Relaxed structures from a DFT study of these cases:
- a 2-atom Pt cluster on bare TaC(100)
- a single Pt adatom on bare TaC(100)
- a 3-atom Pt cluster on bare TaC(100)
- a 4-atom Pt cluster on bare TaC(100)
- a 5-atom Pt cluster on bare TaC(100)
- a 6-atom Pt cluster on bare TaC(100)

They can include metastable forms and reference structures, such as a clean host or a free molecule. Learned potentials proposed many of the starting structures, and made any amorphous part.

A slab (C52PtTa52), relaxed in r2SCAN+rVV10 with the first 52 atoms held:
105
Lattice="11.3545 0 0 0 11.3545 0 0 0 25.2" pbc="T T F"
C 0 0 2
Ta 2.184 0.437 2
C 4.367 0.873 2
Ta 6.551 1.31 2
C 8.734 1.747 2
Ta 10.918 2.184 2
C 1.747 2.62 2
Ta 3.93 3.057 2
C 6.114 3.494 2
Ta 8.298 3.93 2
C 10.481 4.367 2
Ta 1.31 4.804 2
C 3.494 5.24 2
Ta 5.677 5.677 2
C 7.861 6.114 2
Ta 10.044 6.551 2
C 0.873 6.987 2
Ta 3.057 7.424 2
C 5.24 7.861 2
Ta 7.424 8.298 2
C 9.608 8.734 2
Ta 0.437 9.171 2
C 2.62 9.608 2
Ta 4.804 10.044 2
C 6.987 10.481 2
Ta 9.171 10.918 2
Ta 0 0 4.227
C 2.184 0.437 4.227
Ta 4.367 0.873 4.227
C 6.551 1.31 4.227
Ta 8.734 1.747 4.227
C 10.918 2.184 4.227
Ta 1.747 2.62 4.227
C 3.93 3.057 4.227
Ta 6.114 3.494 4.227
C 8.298 3.93 4.227
Ta 10.481 4.367 4.227
C 1.31 4.804 4.227
Ta 3.494 5.24 4.227
C 5.677 5.677 4.227
Ta 7.861 6.114 4.227
C 10.044 6.551 4.227
Ta 0.873 6.987 4.227
C 3.057 7.424 4.227
Ta 5.24 7.861 4.227
C 7.424 8.298 4.227
Ta 9.608 8.734 4.227
C 0.437 9.171 4.227
Ta 2.62 9.608 4.227
C 4.804 10.044 4.227
Ta 6.987 10.481 4.227
C 9.171 10.918 4.227
Ta 2.191 0.436 6.411
Ta 10.918 2.182 6.393
Ta 3.954 3.057 6.413
Ta 8.286 3.911 6.416
Ta 1.309 4.805 6.4
Ta 5.678 5.678 6.392
Ta 10.049 6.552 6.399
Ta 3.053 7.421 6.404
Ta 7.42 8.307 6.411
Ta 0.436 9.167 6.401
Ta 4.805 10.049 6.409
Ta 9.163 10.936 6.411
C 4.369 0.873 6.47
Ta 6.554 1.312 6.451
C 8.74 1.747 6.506
C 1.753 2.621 6.472
C 6.114 3.499 6.506
C 10.479 4.366 6.472
C 3.494 5.239 6.478
C 7.864 6.114 6.472
C 0.873 6.987 6.473
C 5.237 7.861 6.472
C 9.606 8.738 6.474
C 2.619 9.605 6.475
C 6.987 10.482 6.47
C 0.003 11.352 6.477
Ta 1.741 2.622 8.54
Ta 10.485 4.379 8.543
Ta 7.874 6.13 8.543
Ta 0.869 6.986 8.547
Ta 5.234 7.85 8.543
Ta 9.609 8.735 8.546
Ta 2.619 9.595 8.55
Ta 0.015 11.341 8.55
Ta 4.321 0.85 8.551
C 6.511 1.252 8.627
Ta 8.803 1.744 8.628
Ta 6.095 3.557 8.628
Ta 3.478 5.238 8.551
Ta 6.978 10.428 8.552
C 2.167 0.433 8.742
C 10.914 2.185 8.73
C 3.924 3.055 8.721
C 8.316 3.951 8.675
C 1.317 4.804 8.727
C 5.679 5.672 8.73
C 10.048 6.546 8.724
C 3.057 7.424 8.723
C 7.426 8.283 8.744
C 0.433 9.168 8.726
C 4.795 10.036 8.73
C 9.169 10.908 8.723
Pt 6.854 1.763 10.515

A slab (C52PtTa52), relaxed in r2SCAN+rVV10 with the first 52 atoms held:
105
Lattice="11.3545 0 0 0 11.3545 0 0 0 25.2" pbc="T T F"
C 0 0 2
Ta 2.184 0.437 2
C 4.367 0.873 2
Ta 6.551 1.31 2
C 8.734 1.747 2
Ta 10.918 2.184 2
C 1.747 2.62 2
Ta 3.93 3.057 2
C 6.114 3.494 2
Ta 8.298 3.93 2
C 10.481 4.367 2
Ta 1.31 4.804 2
C 3.494 5.24 2
Ta 5.677 5.677 2
C 7.861 6.114 2
Ta 10.044 6.551 2
C 0.873 6.987 2
Ta 3.057 7.424 2
C 5.24 7.861 2
Ta 7.424 8.298 2
C 9.608 8.734 2
Ta 0.437 9.171 2
C 2.62 9.608 2
Ta 4.804 10.044 2
C 6.987 10.481 2
Ta 9.171 10.918 2
Ta 0 0 4.227
C 2.184 0.437 4.227
Ta 4.367 0.873 4.227
C 6.551 1.31 4.227
Ta 8.734 1.747 4.227
C 10.918 2.184 4.227
Ta 1.747 2.62 4.227
C 3.93 3.057 4.227
Ta 6.114 3.494 4.227
C 8.298 3.93 4.227
Ta 10.481 4.367 4.227
C 1.31 4.804 4.227
Ta 3.494 5.24 4.227
C 5.677 5.677 4.227
Ta 7.861 6.114 4.227
C 10.044 6.551 4.227
Ta 0.873 6.987 4.227
C 3.057 7.424 4.227
Ta 5.24 7.861 4.227
C 7.424 8.298 4.227
Ta 9.608 8.734 4.227
C 0.437 9.171 4.227
Ta 2.62 9.608 4.227
C 4.804 10.044 4.227
Ta 6.987 10.481 4.227
C 9.171 10.918 4.227
Ta 2.187 0.428 6.415
Ta 6.554 1.313 6.406
Ta 10.913 2.182 6.4
Ta 3.929 3.054 6.391
Ta 8.299 3.929 6.403
Ta 1.321 4.822 6.415
Ta 5.654 5.678 6.414
Ta 10.043 6.553 6.392
Ta 7.417 8.298 6.414
Ta 0.444 9.153 6.413
Ta 4.802 10.039 6.412
Ta 9.172 10.922 6.403
C 4.371 0.874 6.472
C 8.735 1.747 6.473
C 1.744 2.62 6.473
C 6.114 3.495 6.479
C 10.484 4.368 6.472
C 3.494 5.235 6.507
C 7.855 6.113 6.472
C 0.867 6.986 6.508
Ta 3.054 7.424 6.454
C 5.239 7.862 6.47
C 9.605 8.737 6.477
C 2.621 9.606 6.47
C 6.988 10.484 6.475
C 0.002 11.35 6.474
Ta 11.352 0.001 8.548
Ta 4.374 0.883 8.545
Ta 8.739 1.748 8.549
Ta 1.734 2.602 8.545
Ta 10.476 4.354 8.545
Ta 7.867 6.113 8.542
Ta 6.131 3.496 8.553
Ta 3.511 5.177 8.63
Ta 0.806 6.987 8.63
C 3.095 7.481 8.623
Ta 5.287 7.885 8.554
Ta 9.593 8.748 8.552
Ta 2.627 9.662 8.554
Ta 6.989 10.494 8.552
C 2.182 0.451 8.749
C 6.55 1.309 8.725
C 10.915 2.189 8.726
C 3.928 3.063 8.731
C 8.291 3.931 8.73
C 1.293 4.786 8.675
C 5.682 5.678 8.719
C 10.05 6.549 8.731
C 7.44 8.3 8.746
C 0.439 9.181 8.722
C 4.813 10.053 8.73
C 9.175 10.92 8.727
Pt 2.765 6.979 10.513

A slab (C52PtTa52), relaxed in RPBE with the first 52 atoms held:
105
Lattice="11.3545 0 0 0 11.3545 0 0 0 25.2" pbc="T T F"
C 0 0 2
Ta 2.184 0.437 2
C 4.367 0.873 2
Ta 6.551 1.31 2
C 8.734 1.747 2
Ta 10.918 2.184 2
C 1.747 2.62 2
Ta 3.93 3.057 2
C 6.114 3.494 2
Ta 8.298 3.93 2
C 10.481 4.367 2
Ta 1.31 4.804 2
C 3.494 5.24 2
Ta 5.677 5.677 2
C 7.861 6.114 2
Ta 10.044 6.551 2
C 0.873 6.987 2
Ta 3.057 7.424 2
C 5.24 7.861 2
Ta 7.424 8.298 2
C 9.608 8.734 2
Ta 0.437 9.171 2
C 2.62 9.608 2
Ta 4.804 10.044 2
C 6.987 10.481 2
Ta 9.171 10.918 2
Ta 0 0 4.227
C 2.184 0.437 4.227
Ta 4.367 0.873 4.227
C 6.551 1.31 4.227
Ta 8.734 1.747 4.227
C 10.918 2.184 4.227
Ta 1.747 2.62 4.227
C 3.93 3.057 4.227
Ta 6.114 3.494 4.227
C 8.298 3.93 4.227
Ta 10.481 4.367 4.227
C 1.31 4.804 4.227
Ta 3.494 5.24 4.227
C 5.677 5.677 4.227
Ta 7.861 6.114 4.227
C 10.044 6.551 4.227
Ta 0.873 6.987 4.227
C 3.057 7.424 4.227
Ta 5.24 7.861 4.227
C 7.424 8.298 4.227
Ta 9.608 8.734 4.227
C 0.437 9.171 4.227
Ta 2.62 9.608 4.227
C 4.804 10.044 4.227
Ta 6.987 10.481 4.227
C 9.171 10.918 4.227
Ta 2.187 0.428 6.449
Ta 6.553 1.312 6.439
Ta 10.914 2.182 6.435
Ta 3.929 3.058 6.428
Ta 8.298 3.93 6.436
Ta 1.319 4.819 6.449
Ta 5.658 5.677 6.449
Ta 10.046 6.553 6.429
Ta 7.417 8.298 6.449
Ta 0.444 9.156 6.446
Ta 4.803 10.039 6.446
Ta 9.171 10.92 6.436
C 4.37 0.873 6.498
C 8.735 1.747 6.5
C 1.745 2.62 6.499
C 6.114 3.494 6.504
C 10.483 4.368 6.498
C 3.493 5.238 6.532
C 7.856 6.113 6.498
C 0.871 6.987 6.533
Ta 3.055 7.422 6.474
C 5.237 7.861 6.497
C 9.605 8.736 6.504
C 2.621 9.605 6.498
C 6.988 10.483 6.501
C 0.001 11.35 6.5
Ta 11.352 0.001 8.602
Ta 4.373 0.881 8.599
Ta 8.737 1.748 8.604
Ta 1.736 2.606 8.599
Ta 6.126 3.494 8.607
Ta 10.476 4.357 8.599
Ta 7.866 6.112 8.596
Ta 5.28 7.88 8.61
Ta 9.596 8.745 8.607
Ta 2.627 9.652 8.61
Ta 6.989 10.491 8.606
C 1.294 4.786 8.741
Ta 3.509 5.19 8.684
Ta 0.819 6.99 8.685
C 3.087 7.468 8.703
C 2.182 0.448 8.813
C 6.551 1.31 8.794
C 10.915 2.188 8.796
C 3.929 3.06 8.802
C 8.291 3.93 8.797
C 5.684 5.678 8.784
C 10.048 6.549 8.801
C 7.438 8.3 8.812
C 0.437 9.181 8.787
C 4.811 10.051 8.795
C 9.174 10.92 8.796
Pt 2.78 7.006 10.646

A slab (C52PtTa52), relaxed in PBEsol with the first 52 atoms held:
105
Lattice="11.3545 0 0 0 11.3545 0 0 0 25.2" pbc="T T F"
C 0 0 2
Ta 2.184 0.437 2
C 4.367 0.873 2
Ta 6.551 1.31 2
C 8.734 1.747 2
Ta 10.918 2.184 2
C 1.747 2.62 2
Ta 3.93 3.057 2
C 6.114 3.494 2
Ta 8.298 3.93 2
C 10.481 4.367 2
Ta 1.31 4.804 2
C 3.494 5.24 2
Ta 5.677 5.677 2
C 7.861 6.114 2
Ta 10.044 6.551 2
C 0.873 6.987 2
Ta 3.057 7.424 2
C 5.24 7.861 2
Ta 7.424 8.298 2
C 9.608 8.734 2
Ta 0.437 9.171 2
C 2.62 9.608 2
Ta 4.804 10.044 2
C 6.987 10.481 2
Ta 9.171 10.918 2
Ta 0 0 4.227
C 2.184 0.437 4.227
Ta 4.367 0.873 4.227
C 6.551 1.31 4.227
Ta 8.734 1.747 4.227
C 10.918 2.184 4.227
Ta 1.747 2.62 4.227
C 3.93 3.057 4.227
Ta 6.114 3.494 4.227
C 8.298 3.93 4.227
Ta 10.481 4.367 4.227
C 1.31 4.804 4.227
Ta 3.494 5.24 4.227
C 5.677 5.677 4.227
Ta 7.861 6.114 4.227
C 10.044 6.551 4.227
Ta 0.873 6.987 4.227
C 3.057 7.424 4.227
Ta 5.24 7.861 4.227
C 7.424 8.298 4.227
Ta 9.608 8.734 4.227
C 0.437 9.171 4.227
Ta 2.62 9.608 4.227
C 4.804 10.044 4.227
Ta 6.987 10.481 4.227
C 9.171 10.918 4.227
Ta 2.187 0.428 6.402
Ta 6.554 1.313 6.395
Ta 10.913 2.182 6.39
Ta 3.93 3.055 6.383
Ta 8.3 3.929 6.392
Ta 1.321 4.822 6.406
Ta 5.655 5.677 6.404
Ta 10.043 6.553 6.384
Ta 3.055 7.424 6.439
Ta 7.417 8.298 6.402
Ta 0.444 9.154 6.402
Ta 4.802 10.039 6.401
Ta 9.171 10.922 6.392
C 4.371 0.873 6.456
C 8.735 1.747 6.457
C 1.744 2.62 6.456
C 6.115 3.495 6.461
C 10.484 4.368 6.455
C 3.494 5.235 6.486
C 7.855 6.113 6.456
C 0.868 6.987 6.486
C 5.24 7.862 6.456
C 9.605 8.737 6.459
C 2.62 9.607 6.456
C 6.988 10.483 6.459
C 0.002 11.35 6.457
Ta 11.352 0.001 8.523
Ta 4.374 0.883 8.521
Ta 8.739 1.748 8.525
Ta 1.734 2.604 8.52
Ta 6.13 3.495 8.527
Ta 10.476 4.355 8.521
Ta 7.867 6.113 8.518
Ta 5.286 7.884 8.533
Ta 9.594 8.748 8.526
Ta 2.627 9.66 8.533
Ta 6.989 10.493 8.527
Ta 3.512 5.178 8.599
Ta 0.806 6.989 8.599
C 3.095 7.481 8.601
C 2.182 0.451 8.717
C 6.551 1.31 8.699
C 10.915 2.189 8.7
C 3.929 3.061 8.705
C 8.291 3.931 8.702
C 1.293 4.785 8.659
C 5.684 5.678 8.695
C 10.047 6.55 8.704
C 7.44 8.3 8.715
C 0.438 9.182 8.698
C 4.813 10.053 8.702
C 9.175 10.92 8.702
Pt 2.769 6.988 10.474

A slab (C52Pt2Ta52), relaxed in r2SCAN+rVV10 with the first 52 atoms held:
106
Lattice="11.3545 0 0 0 11.3545 0 0 0 25.2" pbc="T T F"
C 0 0 2
Ta 2.184 0.437 2
C 4.367 0.873 2
Ta 6.551 1.31 2
C 8.734 1.747 2
Ta 10.918 2.184 2
C 1.747 2.62 2
Ta 3.93 3.057 2
C 6.114 3.494 2
Ta 8.298 3.93 2
C 10.481 4.367 2
Ta 1.31 4.804 2
C 3.494 5.24 2
Ta 5.677 5.677 2
C 7.861 6.114 2
Ta 10.044 6.551 2
C 0.873 6.987 2
Ta 3.057 7.424 2
C 5.24 7.861 2
Ta 7.424 8.298 2
C 9.608 8.734 2
Ta 0.437 9.171 2
C 2.62 9.608 2
Ta 4.804 10.044 2
C 6.987 10.481 2
Ta 9.171 10.918 2
Ta 0 0 4.227
C 2.184 0.437 4.227
Ta 4.367 0.873 4.227
C 6.551 1.31 4.227
Ta 8.734 1.747 4.227
C 10.918 2.184 4.227
Ta 1.747 2.62 4.227
C 3.93 3.057 4.227
Ta 6.114 3.494 4.227
C 8.298 3.93 4.227
Ta 10.481 4.367 4.227
C 1.31 4.804 4.227
Ta 3.494 5.24 4.227
C 5.677 5.677 4.227
Ta 7.861 6.114 4.227
C 10.044 6.551 4.227
Ta 0.873 6.987 4.227
C 3.057 7.424 4.227
Ta 5.24 7.861 4.227
C 7.424 8.298 4.227
Ta 9.608 8.734 4.227
C 0.437 9.171 4.227
Ta 2.62 9.608 4.227
C 4.804 10.044 4.227
Ta 6.987 10.481 4.227
C 9.171 10.918 4.227
Ta 6.547 1.314 6.391
Ta 10.931 2.178 6.397
Ta 3.931 3.05 6.408
Ta 8.291 3.934 6.396
Ta 1.31 4.804 6.392
Ta 5.684 5.673 6.396
Ta 10.044 6.558 6.408
Ta 3.044 7.429 6.397
Ta 7.428 8.294 6.391
Ta 4.792 10.053 6.398
Ta 9.182 10.909 6.398
C 11.344 0.008 6.52
Ta 2.174 0.424 6.466
C 4.368 0.875 6.485
C 8.735 1.749 6.476
C 1.751 2.621 6.484
C 6.113 3.494 6.472
C 10.478 4.367 6.473
C 3.496 5.24 6.473
C 7.862 6.114 6.472
C 0.869 6.986 6.484
C 5.239 7.859 6.476
C 9.607 8.733 6.485
Ta 0.446 9.183 6.466
C 2.631 9.6 6.52
C 6.987 10.481 6.472
Ta 8.711 1.76 8.543
Ta 6.112 3.504 8.546
Ta 10.474 4.359 8.541
Ta 3.501 5.248 8.541
Ta 7.862 6.103 8.546
Ta 5.264 7.847 8.543
Ta 6.987 10.481 8.535
C 2.219 0.484 8.57
Ta 4.412 0.906 8.578
Ta 1.765 2.677 8.576
Ta 0.855 6.93 8.576
Ta 9.562 8.702 8.579
C 0.401 9.125 8.57
Ta 11.267 0.062 8.657
C 6.562 1.312 8.739
C 10.912 2.186 8.723
C 3.941 3.065 8.719
C 8.301 3.933 8.724
C 5.674 5.675 8.724
C 10.033 6.542 8.718
C 3.063 7.422 8.723
C 7.412 8.295 8.739
Ta 2.708 9.546 8.657
C 4.808 10.039 8.722
C 9.167 10.923 8.722
C 1.31 4.804 8.755
Pt 2.036 0.216 10.503
Pt 0.582 9.383 10.502

A slab (C52Pt2Ta52), relaxed in r2SCAN+rVV10 with the first 52 atoms held:
106
Lattice="11.3545 0 0 0 11.3545 0 0 0 25.2" pbc="T T F"
C 0 0 2
Ta 2.184 0.437 2
C 4.367 0.873 2
Ta 6.551 1.31 2
C 8.734 1.747 2
Ta 10.918 2.184 2
C 1.747 2.62 2
Ta 3.93 3.057 2
C 6.114 3.494 2
Ta 8.298 3.93 2
C 10.481 4.367 2
Ta 1.31 4.804 2
C 3.494 5.24 2
Ta 5.677 5.677 2
C 7.861 6.114 2
Ta 10.044 6.551 2
C 0.873 6.987 2
Ta 3.057 7.424 2
C 5.24 7.861 2
Ta 7.424 8.298 2
C 9.608 8.734 2
Ta 0.437 9.171 2
C 2.62 9.608 2
Ta 4.804 10.044 2
C 6.987 10.481 2
Ta 9.171 10.918 2
Ta 0 0 4.227
C 2.184 0.437 4.227
Ta 4.367 0.873 4.227
C 6.551 1.31 4.227
Ta 8.734 1.747 4.227
C 10.918 2.184 4.227
Ta 1.747 2.62 4.227
C 3.93 3.057 4.227
Ta 6.114 3.494 4.227
C 8.298 3.93 4.227
Ta 10.481 4.367 4.227
C 1.31 4.804 4.227
Ta 3.494 5.24 4.227
C 5.677 5.677 4.227
Ta 7.861 6.114 4.227
C 10.044 6.551 4.227
Ta 0.873 6.987 4.227
C 3.057 7.424 4.227
Ta 5.24 7.861 4.227
C 7.424 8.298 4.227
Ta 9.608 8.734 4.227
C 0.437 9.171 4.227
Ta 2.62 9.608 4.227
C 4.804 10.044 4.227
Ta 6.987 10.481 4.227
C 9.171 10.918 4.227
Ta 2.168 0.447 6.421
Ta 6.55 1.31 6.39
Ta 3.931 3.057 6.39
Ta 8.313 3.92 6.421
Ta 1.3 4.788 6.42
Ta 5.675 5.684 6.404
Ta 10.044 6.551 6.39
Ta 3.064 7.426 6.404
Ta 7.417 8.295 6.405
Ta 0.437 9.17 6.39
Ta 4.806 10.037 6.405
Ta 9.181 10.933 6.42
C 4.364 0.871 6.477
C 8.726 1.744 6.494
Ta 10.918 2.183 6.464
C 1.755 2.622 6.494
C 6.118 3.496 6.477
C 10.479 4.375 6.494
C 3.491 5.239 6.477
C 7.862 6.111 6.477
C 0.876 6.983 6.477
C 5.24 7.861 6.473
C 9.605 8.738 6.477
C 2.619 9.61 6.477
C 6.99 10.482 6.477
C 0.002 11.346 6.494
Ta 4.372 0.866 8.546
C 10.917 2.181 8.507
Ta 6.109 3.501 8.546
Ta 0.881 6.992 8.546
Ta 9.6 8.729 8.546
Ta 8.699 1.74 8.613
Ta 1.782 2.627 8.614
Ta 10.474 4.403 8.614
Ta 3.494 5.248 8.55
Ta 7.853 6.115 8.55
Ta 5.24 7.861 8.55
Ta 2.628 9.607 8.55
Ta 6.987 10.473 8.551
Ta 0.007 11.319 8.612
C 2.188 0.431 8.716
C 6.555 1.312 8.724
C 3.926 3.055 8.724
C 8.293 3.936 8.715
C 1.316 4.808 8.715
C 5.682 5.675 8.725
C 10.046 6.546 8.724
C 3.055 7.419 8.724
C 7.426 8.302 8.725
C 0.435 9.175 8.724
C 4.799 10.046 8.725
C 9.166 10.913 8.717
Pt 10.921 2.201 10.482
Pt 10.932 2.263 12.808

A slab (C52Pt2Ta52), relaxed in r2SCAN+rVV10 with the first 52 atoms held:
106
Lattice="11.3545 0 0 0 11.3545 0 0 0 25.2" pbc="T T F"
C 0 0 2
Ta 2.184 0.437 2
C 4.367 0.873 2
Ta 6.551 1.31 2
C 8.734 1.747 2
Ta 10.918 2.184 2
C 1.747 2.62 2
Ta 3.93 3.057 2
C 6.114 3.494 2
Ta 8.298 3.93 2
C 10.481 4.367 2
Ta 1.31 4.804 2
C 3.494 5.24 2
Ta 5.677 5.677 2
C 7.861 6.114 2
Ta 10.044 6.551 2
C 0.873 6.987 2
Ta 3.057 7.424 2
C 5.24 7.861 2
Ta 7.424 8.298 2
C 9.608 8.734 2
Ta 0.437 9.171 2
C 2.62 9.608 2
Ta 4.804 10.044 2
C 6.987 10.481 2
Ta 9.171 10.918 2
Ta 0 0 4.227
C 2.184 0.437 4.227
Ta 4.367 0.873 4.227
C 6.551 1.31 4.227
Ta 8.734 1.747 4.227
C 10.918 2.184 4.227
Ta 1.747 2.62 4.227
C 3.93 3.057 4.227
Ta 6.114 3.494 4.227
C 8.298 3.93 4.227
Ta 10.481 4.367 4.227
C 1.31 4.804 4.227
Ta 3.494 5.24 4.227
C 5.677 5.677 4.227
Ta 7.861 6.114 4.227
C 10.044 6.551 4.227
Ta 0.873 6.987 4.227
C 3.057 7.424 4.227
Ta 5.24 7.861 4.227
C 7.424 8.298 4.227
Ta 9.608 8.734 4.227
C 0.437 9.171 4.227
Ta 2.62 9.608 4.227
C 4.804 10.044 4.227
Ta 6.987 10.481 4.227
C 9.171 10.918 4.227
Ta 2.176 0.434 6.404
Ta 6.551 1.309 6.39
Ta 10.919 2.176 6.404
Ta 3.941 3.075 6.421
Ta 8.28 3.939 6.42
Ta 1.31 4.803 6.389
Ta 10.045 6.551 6.39
Ta 3.072 7.413 6.42
Ta 7.415 8.283 6.42
Ta 0.434 9.178 6.404
Ta 4.804 10.044 6.39
Ta 9.178 10.92 6.405
C 0 0 6.472
C 4.364 0.877 6.476
C 8.733 1.749 6.477
C 1.749 2.622 6.476
C 6.116 3.486 6.494
C 10.477 4.364 6.477
C 3.486 5.239 6.494
Ta 5.676 5.677 6.466
C 7.869 6.116 6.493
C 0.877 6.99 6.476
C 5.239 7.869 6.493
C 9.605 8.733 6.477
C 2.622 9.605 6.477
C 6.99 10.478 6.477
Ta 0.001 0 8.549
Ta 4.359 0.867 8.544
Ta 1.745 2.611 8.549
Ta 10.486 4.36 8.545
C 5.687 5.689 8.509
Ta 0.868 6.996 8.545
Ta 2.613 9.608 8.55
Ta 6.995 10.486 8.546
Ta 8.743 1.746 8.55
Ta 6.123 3.456 8.618
Ta 3.455 5.235 8.619
Ta 7.897 6.123 8.606
Ta 5.235 7.897 8.607
Ta 9.608 8.742 8.55
C 2.185 0.442 8.724
C 6.548 1.316 8.723
C 10.913 2.186 8.725
C 3.924 3.05 8.707
C 8.302 3.926 8.716
C 1.316 4.806 8.722
C 10.042 6.549 8.724
C 3.053 7.43 8.715
C 7.429 8.301 8.722
C 0.441 9.169 8.725
C 4.805 10.041 8.724
C 9.169 10.914 8.725
Pt 5.612 5.598 10.48
Pt 5.385 5.323 12.782

A slab (C52Pt2Ta52), relaxed in RPBE with the first 52 atoms held:
106
Lattice="11.3545 0 0 0 11.3545 0 0 0 25.2" pbc="T T F"
C 0 0 2
Ta 2.184 0.437 2
C 4.367 0.873 2
Ta 6.551 1.31 2
C 8.734 1.747 2
Ta 10.918 2.184 2
C 1.747 2.62 2
Ta 3.93 3.057 2
C 6.114 3.494 2
Ta 8.298 3.93 2
C 10.481 4.367 2
Ta 1.31 4.804 2
C 3.494 5.24 2
Ta 5.677 5.677 2
C 7.861 6.114 2
Ta 10.044 6.551 2
C 0.873 6.987 2
Ta 3.057 7.424 2
C 5.24 7.861 2
Ta 7.424 8.298 2
C 9.608 8.734 2
Ta 0.437 9.171 2
C 2.62 9.608 2
Ta 4.804 10.044 2
C 6.987 10.481 2
Ta 9.171 10.918 2
Ta 0 0 4.227
C 2.184 0.437 4.227
Ta 4.367 0.873 4.227
C 6.551 1.31 4.227
Ta 8.734 1.747 4.227
C 10.918 2.184 4.227
Ta 1.747 2.62 4.227
C 3.93 3.057 4.227
Ta 6.114 3.494 4.227
C 8.298 3.93 4.227
Ta 10.481 4.367 4.227
C 1.31 4.804 4.227
Ta 3.494 5.24 4.227
C 5.677 5.677 4.227
Ta 7.861 6.114 4.227
C 10.044 6.551 4.227
Ta 0.873 6.987 4.227
C 3.057 7.424 4.227
Ta 5.24 7.861 4.227
C 7.424 8.298 4.227
Ta 9.608 8.734 4.227
C 0.437 9.171 4.227
Ta 2.62 9.608 4.227
C 4.804 10.044 4.227
Ta 6.987 10.481 4.227
C 9.171 10.918 4.227
Ta 6.547 1.314 6.426
Ta 10.929 2.18 6.432
Ta 3.931 3.051 6.445
Ta 8.292 3.934 6.431
Ta 1.31 4.804 6.426
Ta 5.683 5.674 6.431
Ta 10.044 6.557 6.445
Ta 3.046 7.428 6.432
Ta 7.428 8.294 6.426
Ta 4.794 10.051 6.432
Ta 9.18 10.911 6.432
C 11.346 0.006 6.546
Ta 2.176 0.426 6.489
C 4.367 0.875 6.512
C 8.734 1.749 6.502
C 1.751 2.621 6.512
C 6.113 3.494 6.498
C 10.479 4.367 6.499
C 3.496 5.24 6.499
C 7.861 6.114 6.498
C 0.869 6.987 6.512
C 5.24 7.859 6.502
C 9.608 8.733 6.513
Ta 0.444 9.181 6.489
C 2.629 9.601 6.546
C 6.987 10.481 6.497
C 2.212 0.472 8.644
Ta 4.411 0.901 8.634
Ta 8.714 1.759 8.599
Ta 1.762 2.673 8.633
Ta 6.114 3.502 8.602
Ta 10.473 4.362 8.597
Ta 3.502 5.245 8.597
Ta 7.861 6.105 8.602
Ta 0.859 6.935 8.634
Ta 5.26 7.848 8.599
Ta 9.564 8.707 8.634
C 0.409 9.136 8.644
Ta 6.987 10.481 8.59
Ta 11.277 0.055 8.709
Ta 2.697 9.553 8.709
C 6.563 1.311 8.811
C 10.912 2.189 8.789
C 3.941 3.063 8.788
C 8.301 3.933 8.795
C 1.31 4.804 8.824
C 5.673 5.674 8.795
C 10.034 6.544 8.787
C 3.063 7.419 8.788
C 7.412 8.297 8.811
C 4.81 10.039 8.787
C 9.165 10.923 8.787
Pt 2.046 0.244 10.618
Pt 0.572 9.36 10.618

A slab (C52Pt2Ta52), relaxed in PBEsol with the first 52 atoms held:
106
Lattice="11.3545 0 0 0 11.3545 0 0 0 25.2" pbc="T T F"
C 0 0 2
Ta 2.184 0.437 2
C 4.367 0.873 2
Ta 6.551 1.31 2
C 8.734 1.747 2
Ta 10.918 2.184 2
C 1.747 2.62 2
Ta 3.93 3.057 2
C 6.114 3.494 2
Ta 8.298 3.93 2
C 10.481 4.367 2
Ta 1.31 4.804 2
C 3.494 5.24 2
Ta 5.677 5.677 2
C 7.861 6.114 2
Ta 10.044 6.551 2
C 0.873 6.987 2
Ta 3.057 7.424 2
C 5.24 7.861 2
Ta 7.424 8.298 2
C 9.608 8.734 2
Ta 0.437 9.171 2
C 2.62 9.608 2
Ta 4.804 10.044 2
C 6.987 10.481 2
Ta 9.171 10.918 2
Ta 0 0 4.227
C 2.184 0.437 4.227
Ta 4.367 0.873 4.227
C 6.551 1.31 4.227
Ta 8.734 1.747 4.227
C 10.918 2.184 4.227
Ta 1.747 2.62 4.227
C 3.93 3.057 4.227
Ta 6.114 3.494 4.227
C 8.298 3.93 4.227
Ta 10.481 4.367 4.227
C 1.31 4.804 4.227
Ta 3.494 5.24 4.227
C 5.677 5.677 4.227
Ta 7.861 6.114 4.227
C 10.044 6.551 4.227
Ta 0.873 6.987 4.227
C 3.057 7.424 4.227
Ta 5.24 7.861 4.227
C 7.424 8.298 4.227
Ta 9.608 8.734 4.227
C 0.437 9.171 4.227
Ta 2.62 9.608 4.227
C 4.804 10.044 4.227
Ta 6.987 10.481 4.227
C 9.171 10.918 4.227
Ta 2.175 0.425 6.447
Ta 6.547 1.314 6.384
Ta 10.931 2.18 6.389
Ta 3.931 3.05 6.399
Ta 8.291 3.934 6.388
Ta 1.31 4.804 6.384
Ta 5.684 5.673 6.388
Ta 10.043 6.557 6.399
Ta 3.044 7.428 6.389
Ta 7.428 8.294 6.384
Ta 0.445 9.182 6.447
Ta 4.794 10.052 6.389
Ta 9.181 10.91 6.389
C 11.343 0.008 6.497
C 4.368 0.875 6.468
C 8.735 1.749 6.458
C 1.751 2.622 6.467
C 6.113 3.494 6.456
C 10.478 4.368 6.456
C 3.497 5.239 6.456
C 7.862 6.114 6.456
C 0.869 6.986 6.467
C 5.24 7.859 6.458
C 9.607 8.732 6.468
C 2.631 9.599 6.497
C 6.987 10.481 6.455
Ta 8.713 1.76 8.52
Ta 6.113 3.503 8.524
Ta 10.473 4.362 8.519
Ta 3.501 5.246 8.519
Ta 7.862 6.104 8.524
Ta 5.262 7.848 8.52
Ta 6.987 10.481 8.513
Ta 11.269 0.06 8.624
C 2.219 0.482 8.553
Ta 4.412 0.904 8.554
Ta 1.763 2.675 8.553
Ta 0.858 6.933 8.553
Ta 9.563 8.704 8.554
C 0.401 9.126 8.552
Ta 2.706 9.548 8.624
C 6.563 1.312 8.713
C 10.912 2.188 8.699
C 3.941 3.064 8.697
C 8.301 3.933 8.7
C 1.31 4.804 8.726
C 5.674 5.674 8.7
C 10.033 6.544 8.697
C 3.063 7.419 8.698
C 7.412 8.296 8.713
C 4.809 10.038 8.697
C 9.165 10.924 8.697
Pt 2.03 0.216 10.472
Pt 0.589 9.387 10.471
